Relaxed structures: Fm-3m TiN(100) on C2/m Ga4GeO8(001)

4 cells of TiN(100) on 2 of Ga4GeO8(001), with [011] along [010]; the film is strained by +1.8% and +0.5% in the plane and −0.2% along its normal. The learned potential PET-MAD placed the film on the substrate, for up to three pairs of terminations. DFT then relaxed up to 6 Å on each side of the interface, with the rest of the substrate held and the rest of the film rigid, and the same atoms of each slab alone.

The interface (24 Ga, 6 Ge, 24 N, 48 O and 24 Ti atoms), relaxed in r2SCAN+rVV10:
126
Lattice="3.0071 0 0 0 12.1829 0 0 0 48" pbc="T T F"
O 1.506 1.301 6.676
O 0.003 7.392 6.676
O 1.504 4.704 7.381
O 0.001 10.795 7.381
Ga 0.001 5.843 7.589
Ga 1.505 11.935 7.589
Ga 1.504 2.783 7.701
Ga 0.001 8.874 7.701
O 0 2.647 8.762
O 1.504 8.739 8.762
O 1.503 0.387 9.434
O 3.007 6.479 9.434
Ge 3.007 1.395 10.182
Ge 1.503 7.487 10.182
O 1.503 2.438 10.791
O 3.007 8.529 10.791
O 0 0.586 11.843
O 1.504 6.678 11.843
Ga 1.504 3.35 12.35
Ga 0 9.441 12.35
O 0 4.364 12.528
O 1.504 10.455 12.528
Ga 1.504 0.167 12.96
Ga 0 6.259 12.96
O 1.504 2.085 13.735
O 0 8.177 13.735
O 1.504 6.044 14.318
O 0 12.135 14.318
Ga 0 1.87 15.092
Ga 1.504 7.962 15.092
O 0 3.765 15.525
O 1.504 9.857 15.525
Ga 1.504 4.779 15.703
Ga 0 10.871 15.703
O 1.504 1.452 16.21
O 0 7.543 16.21
O 1.504 5.65 17.329
O 0 11.741 17.329
Ge 1.504 0.679 17.87
Ge 0 6.771 17.87
O 0 1.8 18.411
O 1.504 7.891 18.411
O 0 5.998 19.531
O 1.504 12.09 19.531
Ga 0 2.67 20.037
Ga 1.504 8.762 20.037
O 1.504 3.684 20.216
O 0 9.776 20.216
Ga 1.504 5.58 20.648
Ga 0 11.671 20.648
O 0 1.406 21.422
O 1.504 7.498 21.422
O 0 5.364 22.006
O 1.504 11.456 22.006
Ga 1.504 1.191 22.78
Ga 0 7.283 22.78
O 1.504 3.086 23.212
O 0 9.178 23.212
Ga 0 4.1 23.391
Ga 1.504 10.192 23.391
O 0.03 0.869 23.971
O 1.472 6.948 23.966
O 2.849 5.074 24.943
O 1.661 11.166 24.936
Ge 1.34 6.01 25.556
Ge 0.159 12.109 25.56
O 1.14 0.988 26.574
O 0.44 7.106 26.587
O 1.201 4.492 26.88
O 0.315 10.588 26.878
Ga 2.691 4.291 27.9
Ga 1.833 10.382 27.898
Ga 0.828 1.213 28.463
Ga 0.725 7.304 28.471
O 2.43 2.576 28.633
O 2.12 8.676 28.641
O 2.331 5.971 28.768
O 2.218 12.06 28.77
N 0.783 1.252 30.706
N 0.779 4.284 30.721
N 0.759 7.343 30.706
N 0.763 10.377 30.723
Ti 2.298 2.81 30.817
Ti 2.271 5.76 30.826
Ti 2.253 8.904 30.817
Ti 2.278 11.853 30.826
N 2.28 2.767 32.843
N 2.269 8.858 32.843
Ti 0.777 1.248 32.854
Ti 0.777 4.287 32.869
N 2.274 5.814 32.855
Ti 0.764 7.34 32.854
Ti 0.765 10.379 32.87
N 2.275 11.906 32.856
Ti 2.278 2.765 34.925
Ti 2.274 5.819 34.928
Ti 2.271 8.856 34.925
Ti 2.274 11.91 34.928
N 0.772 1.246 34.966
N 0.772 4.291 34.978
N 0.769 7.337 34.966
N 0.77 10.383 34.978
N 2.276 2.768 37.046
N 2.276 5.814 37.046
N 2.276 8.86 37.046
N 2.276 11.906 37.046
Ti 0.77 1.246 37.074
Ti 0.77 4.292 37.074
Ti 0.77 7.338 37.074
Ti 0.77 10.384 37.074
Ti 2.275 2.768 39.147
Ti 2.275 5.813 39.147
Ti 2.275 8.859 39.147
Ti 2.275 11.905 39.147
N 0.773 1.245 39.167
N 0.773 4.291 39.167
N 0.773 7.337 39.167
N 0.773 10.382 39.167
Ti 0.773 1.244 41.137
Ti 0.773 4.29 41.137
Ti 0.773 7.336 41.137
Ti 0.773 10.382 41.137
N 2.278 2.769 41.307
N 2.278 5.815 41.307
N 2.278 8.861 41.307
N 2.278 11.906 41.307

The strained slab of Fm-3m TiN(100) alone (24 N and 24 Ti atoms), relaxed in r2SCAN+rVV10:
48
Lattice="3.0071 0 0 0 12.1829 0 0 0 24" pbc="T T F"
N 0.772 1.256 6.704
N 0.772 4.302 6.703
N 0.772 7.348 6.704
N 0.772 10.394 6.704
Ti 2.275 2.779 6.866
Ti 2.275 5.825 6.866
Ti 2.275 8.87 6.866
Ti 2.275 11.916 6.866
N 2.275 2.779 8.834
N 2.275 5.825 8.834
N 2.275 8.871 8.834
N 2.275 11.917 8.833
Ti 0.772 1.257 8.867
Ti 0.772 4.302 8.868
Ti 0.772 7.348 8.867
Ti 0.772 10.393 8.868
Ti 2.275 2.779 10.922
Ti 2.275 5.825 10.922
Ti 2.275 8.871 10.922
Ti 2.275 11.917 10.922
N 0.772 1.256 10.972
N 0.772 4.302 10.973
N 0.772 7.348 10.972
N 0.772 10.394 10.973
N 2.277 2.779 13.04
N 2.277 5.825 13.04
N 2.277 8.87 13.04
N 2.277 11.916 13.04
Ti 0.77 1.257 13.067
Ti 0.77 4.303 13.067
Ti 0.77 7.349 13.067
Ti 0.77 10.394 13.067
Ti 2.275 2.778 15.141
Ti 2.275 5.824 15.141
Ti 2.275 8.87 15.141
Ti 2.275 11.915 15.141
N 0.773 1.256 15.161
N 0.773 4.301 15.161
N 0.773 7.347 15.161
N 0.773 10.393 15.161
Ti 0.774 1.255 17.13
Ti 0.774 4.301 17.13
Ti 0.774 7.346 17.13
Ti 0.774 10.392 17.13
N 2.279 2.78 17.301
N 2.279 5.825 17.301
N 2.279 8.871 17.301
N 2.279 11.917 17.301
